Relaxed structures from a DFT study of a vacancy of O at the head-to-tail 90° domain wall on (101) in tetragonal PbTiO3

They can include metastable forms and reference structures, such as a clean host or a free molecule. Learned potentials proposed many of the starting structures, and made any amorphous part.

The defect with the wall at one place (O155Pb52Ti52, charge +2), relaxed in r2SCAN+rVV10:
259
Lattice="5.7218 7.7498 0 -5.7218 7.7498 0 2.3966 -0.0001 37.0891" pbc="T T T"
O 1.111 1.938 0.418
O 1.111 5.813 0.418
O 1.111 9.688 0.418
O 1.111 13.563 0.417
O -1.743 5.813 0.476
O 3.978 5.813 0.478
O -1.744 9.688 0.477
O 3.978 9.688 0.477
O -0.291 3.876 1.844
O -0.291 7.751 1.844
O 5.432 7.75 1.843
O -0.29 11.625 1.843
Ti -0.482 1.937 2.087
Ti -0.483 5.813 2.087
Ti -0.482 9.689 2.087
Ti -0.482 13.563 2.087
Pb 2.281 3.876 2.207
Pb 2.281 7.75 2.207
Pb -3.439 7.751 2.205
Pb 2.282 11.624 2.205
O 1.058 1.939 3.275
O -1.801 5.813 3.29
O 1.057 5.813 3.276
O 3.925 5.813 3.295
O -1.799 9.69 3.292
O 1.058 9.687 3.275
O 3.923 9.686 3.292
O 1.06 13.563 3.272
O 2.376 3.877 4.697
O 2.376 7.75 4.697
O -3.345 7.752 4.694
O 2.377 11.624 4.694
Ti -3.606 5.813 4.937
Ti 2.11 5.813 4.944
Ti -3.609 9.688 4.942
Ti 2.113 9.688 4.942
Pb -0.866 3.872 5.034
Pb 4.854 7.748 5.035
Pb -0.866 7.754 5.034
Pb -0.868 11.627 5.035
O 0.816 1.937 6.14
O -2.039 5.813 6.123
O 0.812 5.813 6.141
O 3.675 5.813 6.138
O -2.043 9.689 6.132
O 0.816 9.689 6.14
O 3.679 9.687 6.132
O 0.818 13.563 6.135
O -0.732 3.874 7.559
O -0.732 7.753 7.559
O 4.989 7.75 7.563
O -0.733 11.626 7.563
Ti -1.006 5.813 7.781
Ti 4.706 5.813 7.796
Ti -1.012 9.692 7.791
Ti 4.709 9.684 7.791
Pb 1.729 3.876 7.891
Pb -3.993 7.749 7.875
Pb 1.729 7.75 7.891
Pb 1.729 11.627 7.875
O 0.569 1.947 8.987
O -2.302 5.813 8.979
O 0.575 5.813 8.983
O 3.429 5.813 9.018
O -2.304 9.69 8.998
O 0.569 9.679 8.986
O 3.418 9.687 8.998
O 0.571 13.563 8.971
O 1.888 3.878 10.427
O 1.888 7.748 10.427
O -3.843 7.755 10.405
O 1.879 11.621 10.404
Ti 1.613 1.931 10.626
Ti 1.605 5.813 10.64
Ti 1.613 9.696 10.626
Ti 1.59 13.563 10.621
Pb -1.377 3.864 10.695
Pb -1.377 7.762 10.695
Pb 4.345 7.728 10.765
Pb -1.377 11.647 10.765
O -2.542 5.813 11.79
O 0.309 5.813 11.838
O -2.529 9.697 11.834
O 3.193 9.679 11.834
O 0.315 13.563 11.837
O 0.333 1.962 11.859
O 3.175 5.813 11.887
O 0.333 9.665 11.859
O -1.216 3.884 13.223
O -1.216 7.743 13.223
O 4.497 7.757 13.302
O -1.224 11.619 13.302
Ti -1.545 5.813 13.411
Pb 1.25 3.793 13.48
Pb 1.25 7.833 13.48
Ti -1.487 9.671 13.477
Ti 4.235 9.705 13.477
Ti 4.196 5.813 13.56
Pb -4.477 7.722 13.617
Pb 1.245 11.653 13.617
O -2.817 5.813 14.631
O 0.109 2.007 14.691
O 0.036 5.813 14.651
O 0.11 9.619 14.691
O -2.784 9.687 14.684
O 2.938 9.69 14.684
O 0.079 13.563 14.69
O 2.945 5.813 14.82
Ti 1.058 5.813 16.119
O -4.355 7.749 16.099
O 1.367 11.627 16.099
O 1.537 3.946 16.218
O 1.537 7.68 16.218
Ti 1.201 1.972 16.345
Ti 1.201 9.654 16.345
Pb 4.035 7.915 16.376
Pb -1.687 11.461 16.376
Ti 1.103 13.563 16.389
Pb -1.844 7.71 16.47
Pb 3.878 11.666 16.47
O -0.129 1.938 17.521
O -3.024 5.813 17.525
O -0.073 5.813 17.509
O -2.952 9.64 17.484
O -0.129 9.687 17.52
O 2.77 9.736 17.484
O -0.272 13.563 17.527
O 3.95 3.942 18.806
O 3.95 7.684 18.806
O -1.668 7.757 18.939
O 4.055 11.619 18.938
Ti -1.832 5.813 19.226
Ti -1.818 9.709 19.189
Ti 3.904 9.667 19.188
Pb 0.949 3.913 19.302
Ti 4.075 5.813 19.296
Pb 0.949 7.713 19.302
Pb 6.783 7.833 19.352
Pb 1.061 11.543 19.352
O 2.525 1.933 20.341
O 2.527 5.813 20.259
O 5.398 9.612 20.338
O 2.525 9.694 20.34
O -0.324 9.764 20.338
O -0.306 5.813 20.352
O 2.546 13.563 20.399
O 5.424 5.813 20.451
O 1.039 3.866 21.734
O 1.038 7.76 21.733
O 6.826 7.747 21.766
O 1.105 11.629 21.766
Ti 0.997 5.813 22.036
Ti 1.011 1.942 22.063
Ti 1.01 9.684 22.063
Ti 1.053 13.563 22.106
Pb 3.821 3.871 22.203
Pb -1.877 7.761 22.189
Pb 3.821 7.755 22.203
Pb 3.844 11.614 22.189
O 2.468 5.813 23.143
O 2.465 1.959 23.183
O -0.398 5.813 23.226
O -0.407 9.698 23.231
O 2.465 9.667 23.183
O 5.315 9.678 23.231
O 2.498 13.563 23.226
O 5.347 5.813 23.264
O 3.917 3.881 24.613
O 3.917 7.745 24.613
O -1.8 7.757 24.615
O 3.922 11.619 24.615
Ti -1.611 5.813 24.909
Ti 4.133 5.813 24.919
Ti -1.603 9.69 24.918
Ti 4.119 9.686 24.918
Pb 1.35 3.885 25.052
Pb 1.35 7.741 25.052
Pb 7.077 7.758 25.06
Pb 1.355 11.618 25.06
O 2.583 1.942 26.072
O -0.278 5.813 26.074
O 2.579 5.813 26.064
O 5.445 5.813 26.097
O -0.275 9.693 26.082
O 2.583 9.684 26.072
O 5.447 9.683 26.082
O 2.586 13.563 26.076
O 1.273 3.876 27.491
O 1.273 7.75 27.491
O 7 7.751 27.496
O 1.279 11.624 27.496
Ti 1.514 1.94 27.787
Ti 1.514 5.813 27.782
Ti 1.514 9.686 27.787
Ti 1.515 13.563 27.788
Pb 4.486 3.875 27.919
Pb -1.237 7.748 27.914
Pb 4.486 7.751 27.919
Pb 4.485 11.628 27.914
O -0.037 5.813 28.945
O 2.833 5.813 28.946
O -0.036 9.687 28.948
O 5.686 9.689 28.948
O 2.832 1.942 28.951
O 5.688 5.813 28.952
O 2.832 9.684 28.951
O 2.834 13.563 28.952
O 4.383 3.876 30.374
O -1.34 7.75 30.372
O 4.383 7.75 30.374
O 4.382 11.625 30.372
Ti -1.092 5.813 30.651
Ti 4.632 5.813 30.654
Ti -1.091 9.687 30.652
Ti 4.63 9.688 30.652
Pb 1.885 3.876 30.775
Pb 1.885 7.75 30.775
Pb 7.607 7.751 30.775
Pb 1.885 11.625 30.775
O 3.069 1.938 31.817
O 0.222 5.813 31.822
O 3.069 5.813 31.817
O 5.945 5.813 31.827
O 0.222 9.687 31.824
O 3.069 9.688 31.817
O 5.944 9.689 31.824
O 3.069 13.563 31.817
O 1.763 3.876 33.243
O 1.763 7.75 33.243
O 7.485 7.751 33.243
O 1.763 11.625 33.243
Ti 2.004 1.938 33.513
Ti 2.004 5.813 33.513
Ti 2.004 9.688 33.513
Ti 2.003 13.563 33.512
Pb 4.99 3.875 33.624
Pb -0.732 7.75 33.623
Pb 4.99 7.751 33.624
Pb 4.99 11.626 33.623
O 3.318 1.938 34.695
O 0.442 5.813 34.678
O 3.318 5.813 34.696
O 6.165 5.813 34.68
O 0.442 9.688 34.679
O 3.318 9.688 34.695
O 6.164 9.688 34.679
O 3.318 13.563 34.695
O 4.837 3.876 36.09
O -0.885 7.75 36.09
O 4.837 7.75 36.09
O 4.837 11.625 36.09
Pb 2.284 3.875 36.444
Ti -0.7 5.813 36.365
Ti 5.021 5.813 36.366
Pb 2.284 7.75 36.444
Pb 8.006 7.75 36.443
Ti -0.7 9.688 36.365
Ti 5.022 9.688 36.365
Pb 2.284 11.625 36.443

The defect with the wall at one place (O155Pb52Ti52, charge +2), relaxed in r2SCAN+rVV10:
259
Lattice="5.7218 7.7498 0 -5.7218 7.7498 0 2.1353 -0.0001 37.0891" pbc="T T T"
O 1.09 1.938 0.415
O 1.09 5.813 0.415
O 1.09 9.688 0.415
O 1.09 13.563 0.414
O -1.766 5.813 0.474
O 3.956 5.813 0.476
O -1.766 9.688 0.475
O 3.956 9.688 0.475
O -0.314 3.876 1.841
O -0.314 7.751 1.841
O 5.409 7.75 1.841
O -0.313 11.626 1.841
Ti -0.504 1.938 2.083
Ti -0.505 5.813 2.083
Ti -0.504 9.688 2.083
Ti -0.504 13.563 2.083
Pb 2.26 3.876 2.203
Pb -3.46 7.751 2.201
Pb 2.26 7.75 2.203
Pb 2.262 11.625 2.201
O 1.035 1.939 3.273
O -1.823 5.813 3.287
O 1.035 5.813 3.274
O 3.902 5.813 3.292
O -1.821 9.69 3.289
O 1.035 9.687 3.273
O 3.9 9.686 3.289
O 1.037 13.563 3.27
O 2.354 3.877 4.694
O 2.354 7.75 4.694
O -3.367 7.752 4.692
O 2.355 11.624 4.692
Ti -3.628 5.813 4.934
Ti 2.089 5.813 4.94
Ti -3.63 9.688 4.938
Ti 2.091 9.688 4.938
Pb -0.887 3.872 5.029
Pb 4.832 7.749 5.03
Pb -0.887 7.754 5.029
Pb -0.889 11.627 5.03
O 0.794 1.937 6.137
O -2.061 5.813 6.121
O 0.79 5.813 6.137
O 3.654 5.813 6.135
O -2.064 9.689 6.129
O 0.794 9.689 6.137
O 3.658 9.687 6.129
O 0.796 13.563 6.133
O -0.751 3.874 7.556
O -0.751 7.753 7.556
O 4.971 7.75 7.56
O -0.751 11.626 7.56
Ti -1.024 5.813 7.776
Ti 4.688 5.813 7.791
Ti -1.03 9.692 7.786
Ti 4.691 9.684 7.786
Pb 1.711 3.876 7.885
Pb -4.011 7.749 7.87
Pb 1.711 7.75 7.885
Pb 1.711 11.627 7.87
O 0.552 1.947 8.983
O -2.318 5.813 8.977
O 0.558 5.813 8.98
O 3.412 5.813 9.015
O -2.321 9.689 8.995
O 0.552 9.679 8.984
O 3.401 9.687 8.995
O 0.554 13.563 8.968
O 1.876 3.878 10.423
O 1.876 7.748 10.423
O -3.856 7.755 10.401
O 1.866 11.621 10.401
Ti 1.602 1.931 10.62
Ti 1.594 5.813 10.633
Ti 1.602 9.695 10.62
Ti 1.579 13.563 10.616
Pb -1.389 3.864 10.689
Pb -1.389 7.762 10.689
Pb 4.335 7.729 10.759
Pb -1.387 11.647 10.759
O -2.552 5.813 11.788
O 0.3 5.813 11.833
O -2.538 9.697 11.83
O 3.184 9.679 11.83
O 0.304 13.563 11.834
O 0.324 1.962 11.855
O 3.166 5.813 11.883
O 0.324 9.664 11.855
O -1.218 3.884 13.217
O -1.218 7.743 13.217
O 4.495 7.757 13.296
O -1.227 11.619 13.296
Ti -1.546 5.813 13.405
Pb 1.247 3.794 13.472
Pb 1.247 7.832 13.472
Ti -1.489 9.671 13.469
Ti 4.233 9.705 13.469
Ti 4.195 5.813 13.55
Pb -4.477 7.724 13.611
Pb 1.245 11.652 13.611
O -2.815 5.813 14.629
O 0.038 5.813 14.646
O 0.109 2.007 14.687
O 0.109 9.62 14.687
O -2.783 9.685 14.679
O 2.939 9.692 14.679
O 0.081 13.563 14.683
O 2.949 5.813 14.815
Ti 1.068 5.813 16.11
O -4.351 7.748 16.094
O 1.371 11.628 16.095
O 1.545 3.945 16.21
O 1.544 7.682 16.21
Ti 1.203 1.974 16.336
Ti 1.202 9.652 16.336
Pb 4.039 7.918 16.367
Pb -1.683 11.458 16.367
Ti 1.1 13.563 16.38
Pb -1.842 3.918 16.465
Pb -1.842 7.708 16.465
O -0.118 1.944 17.517
O -3.024 5.813 17.524
O -0.054 5.813 17.505
O -2.945 9.637 17.477
O -0.118 9.682 17.517
O 2.777 9.739 17.477
O -0.275 13.563 17.514
O 3.96 3.935 18.801
O 3.96 7.692 18.801
O -1.67 3.874 18.937
O -1.67 7.753 18.937
Ti -1.881 5.813 19.224
Ti -1.855 9.704 19.181
Ti 3.866 9.672 19.181
Pb 0.897 3.922 19.306
Ti 4.052 5.813 19.283
Pb 0.897 7.704 19.306
Pb 6.719 7.838 19.358
Pb 0.997 11.538 19.358
O 2.515 5.813 20.223
O 2.506 1.928 20.328
O 2.506 9.699 20.328
O -0.332 5.813 20.363
O 5.376 9.618 20.351
O -0.346 9.758 20.351
O 2.518 13.563 20.395
O 5.397 5.813 20.451
O 0.971 3.868 21.755
O 6.75 7.746 21.783
O 0.971 7.758 21.755
O 1.028 11.63 21.783
Ti 0.818 1.942 22.085
Ti 0.801 5.813 22.07
Ti 0.819 9.684 22.085
Ti 0.873 13.563 22.138
Pb 3.568 3.877 22.195
Pb 3.568 7.749 22.195
Pb -2.123 7.771 22.194
Pb 3.598 11.605 22.194
O 2.333 1.953 23.191
O 2.338 5.813 23.154
O 2.333 9.673 23.191
O 2.365 13.563 23.239
O -0.534 5.813 23.264
O 5.213 5.813 23.292
O -0.542 9.695 23.259
O 5.18 9.681 23.26
O 3.724 3.881 24.621
O 3.724 7.745 24.621
O -1.991 7.757 24.632
O 3.731 11.618 24.632
Ti -1.853 5.813 24.923
Ti 3.89 5.813 24.923
Ti -1.846 9.691 24.924
Ti 3.876 9.684 24.924
Pb 1.091 3.884 25.063
Pb 1.091 7.742 25.063
Pb 6.816 7.761 25.072
Pb 1.094 11.615 25.072
O 2.36 1.943 26.083
O -0.498 5.813 26.086
O 2.355 5.813 26.073
O 5.22 5.813 26.102
O -0.498 9.697 26.088
O 2.36 9.683 26.083
O 5.224 9.679 26.088
O 2.363 13.563 26.09
O 1.029 3.876 27.493
O 1.029 7.75 27.493
O 6.756 7.751 27.499
O 1.035 11.624 27.499
Ti 1.259 1.94 27.79
Ti 1.257 5.813 27.784
Ti 1.259 9.686 27.79
Ti 1.26 13.563 27.792
Pb 4.228 3.876 27.915
Pb -1.493 7.748 27.911
Pb 4.228 7.75 27.915
Pb 4.229 11.627 27.911
O -0.289 5.813 28.949
O 2.578 5.813 28.948
O 2.579 1.941 28.955
O 5.435 5.813 28.956
O -0.288 9.687 28.952
O 2.579 9.684 28.955
O 5.434 9.689 28.952
O 2.58 13.563 28.958
O 4.12 3.876 30.374
O 4.12 7.75 30.374
O -1.602 7.751 30.372
O 4.119 11.625 30.372
Ti -1.359 5.813 30.65
Ti 4.365 5.813 30.653
Ti -1.358 9.688 30.651
Ti 4.364 9.688 30.651
Pb 1.619 3.876 30.773
Pb 1.619 7.75 30.773
Pb 7.341 7.751 30.773
Pb 1.619 11.625 30.773
O 2.802 1.938 31.818
O -0.046 5.813 31.823
O 2.802 5.813 31.817
O 5.677 5.813 31.827
O -0.046 9.687 31.825
O 2.802 9.688 31.818
O 5.676 9.688 31.825
O 2.802 13.563 31.818
O 1.489 3.876 33.241
O 1.489 7.75 33.241
O 7.211 7.751 33.242
O 1.489 11.625 33.242
Ti 1.728 1.938 33.509
Ti 1.728 5.813 33.509
Ti 1.728 9.688 33.509
Ti 1.727 13.563 33.509
Pb 4.715 3.875 33.62
Pb -1.007 7.75 33.619
Pb 4.715 7.751 33.62
Pb 4.715 11.625 33.619
O 3.04 1.938 34.695
O 0.165 5.813 34.676
O 3.04 5.813 34.694
O 5.887 5.813 34.678
O 0.165 9.688 34.677
O 3.04 9.688 34.695
O 5.887 9.688 34.677
O 3.04 13.563 34.694
O 4.555 3.876 36.088
O -1.167 7.75 36.087
O 4.555 7.75 36.088
O 4.555 11.625 36.087
Pb 2.004 3.875 36.439
Ti -0.982 5.813 36.361
Ti 4.74 5.813 36.362
Pb 2.004 7.75 36.439
Pb 7.726 7.75 36.439
Ti -0.982 9.688 36.361
Ti 4.74 9.688 36.361
Pb 2.004 11.625 36.439

The defect with the wall at one place (O155Pb52Ti52, charge +2), relaxed in r2SCAN+rVV10:
259
Lattice="5.7218 7.7498 0 -5.7218 7.7498 0 3.3436 -0.0001 37.0891" pbc="T T T"
O -4.195 5.813 0.423
O 1.527 5.813 0.424
O -4.194 9.689 0.424
O 1.527 9.688 0.424
O -1.329 1.938 0.484
O -1.33 5.813 0.484
O -1.329 9.688 0.484
O -1.329 13.563 0.484
O 0.122 3.876 1.851
O 0.122 7.75 1.851
O 5.845 7.751 1.85
O 0.124 11.625 1.85
Ti -0.07 1.938 2.09
Ti -0.071 5.813 2.091
Ti -0.07 9.688 2.09
Ti -0.069 13.563 2.089
Pb 2.694 3.876 2.207
Pb 2.694 7.75 2.207
Pb -3.027 7.752 2.207
Pb 2.695 11.624 2.207
O 1.47 1.939 3.28
O -1.388 5.813 3.298
O 1.469 5.813 3.281
O 4.338 5.813 3.299
O -1.386 9.69 3.299
O 1.47 9.687 3.28
O 4.336 9.686 3.299
O 1.472 13.563 3.276
O 2.785 3.877 4.702
O 2.785 7.75 4.702
O -2.936 7.752 4.701
O 2.786 11.624 4.701
Ti -3.199 5.813 4.94
Ti 2.517 5.813 4.946
Ti -3.203 9.689 4.944
Ti 2.519 9.687 4.944
Pb -0.46 3.874 5.037
Pb 5.26 7.75 5.033
Pb -0.46 7.752 5.037
Pb -0.462 11.626 5.033
O 1.22 1.938 6.142
O -1.635 5.813 6.135
O 1.22 5.813 6.146
O 4.082 5.813 6.14
O -1.637 9.688 6.139
O 1.221 9.689 6.142
O 4.085 9.688 6.138
O 1.222 13.563 6.136
O -0.328 3.874 7.568
O -0.328 7.752 7.568
O 5.394 7.751 7.566
O -0.328 11.625 7.566
Ti -0.61 1.934 7.794
Ti -0.605 5.813 7.793
Ti -0.61 9.692 7.794
Ti -0.613 13.563 7.794
Pb 2.13 3.883 7.89
Pb 2.13 7.744 7.89
Pb -3.59 7.751 7.866
Pb 2.131 11.625 7.866
O 0.978 1.945 8.985
O -1.897 5.813 8.996
O 0.98 5.813 8.991
O 3.832 5.813 9.017
O -1.9 9.686 9.006
O 0.977 9.682 8.985
O 3.822 9.69 9.006
O 0.979 13.563 8.966
O 2.288 3.877 10.434
O 2.288 7.75 10.434
O -3.436 7.751 10.404
O 2.286 11.625 10.404
Ti 2.026 1.928 10.618
Ti 2.025 9.698 10.618
Ti 1.996 13.563 10.608
Pb -0.973 3.852 10.702
Ti 2.01 5.813 10.653
Pb -0.973 7.774 10.702
Pb 4.747 7.726 10.765
Pb -0.975 11.65 10.766
O 0.734 1.963 11.848
O -2.145 5.813 11.825
O -2.126 9.683 11.842
O 0.734 9.664 11.848
O 3.596 9.692 11.842
O 0.709 13.563 11.814
O 0.71 5.813 11.854
O 3.58 5.813 11.882
O -0.798 3.893 13.24
O -0.797 7.734 13.241
O 4.893 7.759 13.284
O -0.829 11.617 13.284
Pb 1.682 3.759 13.444
Ti -1.125 5.813 13.413
Pb 1.682 7.867 13.444
Ti -1.053 9.681 13.498
Ti 4.669 9.696 13.498
Ti 4.637 5.813 13.564
Pb -4.042 7.734 13.576
Pb 1.68 11.643 13.576
O 0.501 13.563 14.644
O 0.514 1.98 14.659
O -2.398 5.813 14.667
O 0.495 5.812 14.672
O 0.514 9.646 14.659
O -2.381 9.672 14.704
O 3.34 9.704 14.704
O 3.379 5.813 14.842
Ti 1.653 5.813 16.025
O -3.899 7.752 16.054
O 1.823 11.624 16.055
O 1.971 3.92 16.156
O 1.971 7.706 16.155
Ti 1.947 2 16.313
Ti 1.947 9.626 16.312
Ti 1.897 13.563 16.315
Pb 4.962 7.839 16.392
Pb -0.759 11.537 16.391
Pb -1.015 3.84 16.47
Pb -1.015 7.786 16.47
O 0.44 1.939 17.475
O -2.418 5.814 17.464
O 0.502 5.813 17.499
O -2.393 9.633 17.484
O 0.44 9.687 17.475
O 3.329 9.742 17.484
O 0.38 13.563 17.481
O 4.78 7.708 18.842
O -0.942 11.667 18.841
O -0.898 3.87 18.896
O -0.897 7.756 18.896
Ti -0.66 5.813 19.178
Ti 5.119 5.813 19.246
Ti -0.694 9.708 19.167
Ti 5.028 9.668 19.167
Pb 2.249 3.832 19.336
Pb -3.403 7.758 19.321
Pb 2.249 7.794 19.336
Pb 2.318 11.618 19.321
O 0.637 1.923 20.32
O -2.206 5.813 20.344
O 3.487 5.813 20.267
O -2.232 9.705 20.33
O 0.637 9.703 20.32
O 3.49 9.671 20.33
O 0.648 5.813 20.353
O 0.692 13.563 20.408
O 2.185 3.873 21.734
O 2.184 7.753 21.734
O -3.506 7.757 21.772
O 2.216 11.618 21.772
Ti 2.415 5.813 22.027
Ti 2.427 1.932 22.068
Ti 2.427 9.694 22.068
Ti 2.436 13.563 22.059
Pb -0.335 3.88 22.194
Pb -0.335 7.745 22.194
Pb 5.394 7.757 22.218
Pb -0.328 11.618 22.218
O 0.881 1.941 23.216
O -1.96 5.813 23.219
O 0.884 5.813 23.206
O 3.747 5.813 23.174
O -1.968 9.702 23.218
O 0.881 9.685 23.216
O 3.754 9.673 23.218
O 0.891 13.563 23.228
O -0.429 3.875 24.636
O 5.297 7.749 24.638
O -0.429 7.751 24.636
O -0.425 11.627 24.638
Ti -0.194 5.813 24.924
Ti 5.541 5.813 24.934
Ti -0.193 9.684 24.934
Ti 5.529 9.691 24.934
Pb 2.776 3.881 25.063
Pb -2.944 7.749 25.066
Pb 2.776 7.745 25.063
Pb 2.778 11.627 25.066
O 1.125 1.941 26.095
O -1.746 5.813 26.087
O 1.124 5.813 26.088
O 3.974 5.813 26.08
O -1.746 9.689 26.088
O 1.125 9.685 26.095
O 3.976 9.687 26.088
O 1.129 13.563 26.104
O 2.668 3.877 27.509
O 2.668 7.749 27.509
O -3.053 7.751 27.513
O 2.669 11.625 27.513
Ti 2.908 1.939 27.796
Ti 2.909 5.813 27.794
Ti 2.908 9.687 27.796
Ti 2.908 13.563 27.796
Pb 0.159 3.877 27.925
Pb 0.159 7.749 27.925
Pb 5.881 7.752 27.927
Pb 0.159 11.624 27.927
O 1.351 1.939 28.96
O -1.499 5.813 28.966
O 1.351 5.813 28.958
O 4.223 5.813 28.963
O -1.5 9.689 28.966
O 1.351 9.687 28.96
O 4.222 9.686 28.966
O 1.353 13.563 28.962
O 0.041 3.876 30.384
O 0.041 7.75 30.384
O 5.764 7.751 30.384
O 0.042 11.625 30.384
Ti 0.287 5.813 30.659
Ti 6.01 5.813 30.66
Ti 0.288 9.687 30.659
Ti 6.009 9.689 30.659
Pb 3.265 3.876 30.78
Pb -2.457 7.751 30.779
Pb 3.265 7.751 30.78
Pb 3.265 11.625 30.779
O 1.599 1.939 31.834
O -1.276 5.813 31.827
O 1.599 5.813 31.834
O 4.446 5.813 31.827
O -1.276 9.688 31.827
O 1.599 9.687 31.834
O 4.446 9.688 31.827
O 1.599 13.563 31.835
O 3.133 3.876 33.252
O -2.589 7.751 33.252
O 3.133 7.75 33.252
O 3.133 11.625 33.252
Ti 3.374 1.938 33.517
Ti 3.374 5.813 33.517
Ti 3.374 9.688 33.517
Ti 3.374 13.563 33.517
Pb 0.64 3.876 33.626
Pb 0.64 7.75 33.626
Pb 6.362 7.751 33.626
Pb 0.64 11.625 33.626
O 1.81 1.938 34.686
O -1.037 5.813 34.704
O 1.81 5.813 34.686
O 4.684 5.813 34.704
O -1.037 9.688 34.704
O 1.81 9.688 34.686
O 4.684 9.688 34.704
O 1.81 13.563 34.687
O 0.478 3.875 36.097
O 0.478 7.751 36.097
O 6.2 7.75 36.097
O 0.478 11.626 36.097
Pb 3.652 3.876 36.445
Ti 0.664 5.813 36.368
Ti 6.386 5.813 36.368
Pb -2.069 7.751 36.444
Pb 3.652 7.75 36.445
Ti 0.665 9.688 36.368
Ti 6.386 9.688 36.368
Pb 3.653 11.625 36.445
